Relaxed crystal structures

Cu3Hf2Ta2O12 (Pn-3), relaxed in r2SCAN+U:
{"group": "Pn-3", "origin": 2, "cell": {"a": 7.611}, "sites": [["Cu", "6d", 0.25, 0.75, 0.75], ["Hf", "4b", 0, 0, 0], ["Ta", "4c", 0.5, 0.5, 0.5], ["O", "24h", 0.2565, 0.4293, 0.5644]]}

Cu3Mn2Ta2O12 (Pn-3), relaxed in r2SCAN+U:
{"group": "Pn-3", "origin": 2, "cell": {"a": 7.334}, "sites": [["Cu", "6d", 0.25, 0.75, 0.75], ["Mn", "4b", 0, 0, 0], ["Ta", "4c", 0.5, 0.5, 0.5], ["O", "24h", 0.2441, 0.4361, 0.5593]]}

CuGaAlO4 (P4122), relaxed in r2SCAN+U:
{"group": "P4_122", "cell": {"a": 5.687, "c": 8.439}, "sites": [["Cu", "4a", 0, 0.243, 0], ["Al", "4b", 0.5, 0.2457, 0], ["Ga", "4c", 0.2558, 0.2558, 0.375], ["O", "8d", -0.0215, 0.2656, 0.2637], ["O", "8d", 0.5172, 0.2648, 0.2348]]}

Cu3Ge2Nb2O12 (P-1), relaxed in r2SCAN+U:
{"group": "P-1", "cell": {"a": 7.369, "b": 8.726, "c": 5.987, "alpha": 120.64, "beta": 136.7, "gamma": 66.65}, "sites": [["Cu", "1d", 0.5, 0, 0], ["Cu", "2i", 0.5341, 0.3595, 0.0966], ["Nb", "2i", -0.0401, 0.3358, -0.0109], ["Ge", "2i", 0.0733, 0.1239, 0.414], ["O", "2i", 0.18, 0.2373, 0.3588], ["O", "2i", 0.7279, 0.1352, 0.1181], ["O", "2i", 0.189, 0.9005, 0.3602], ["O", "2i", 0.194, 0.5391, 0.3263], ["O", "2i", 0.6968, 0.4349, 0.006], ["O", "2i", 0.7605, 0.7886, 0.1336]]}

Cu3Ge2Nb2O12 (C2/m), relaxed in r2SCAN+U:
{"group": "C2/m", "cell": {"a": 10.467, "b": 7.374, "c": 7.334, "beta": 135.38}, "sites": [["Cu", "2b", 0, 0.5, 0], ["Cu", "2c", 0, 0, 0.5], ["Cu", "2d", 0, 0.5, 0.5], ["Ge", "4e", 0.25, 0.25, 0], ["Nb", "4f", 0.25, 0.25, 0.5], ["O", "8j", 0.3086, 0.1864, 0.3016], ["O", "8j", 0.0057, 0.3086, 0.8189], ["O", "4i", 0.1871, 0, 0.8751], ["O", "4i", 0.1845, 0, 0.4933]]}
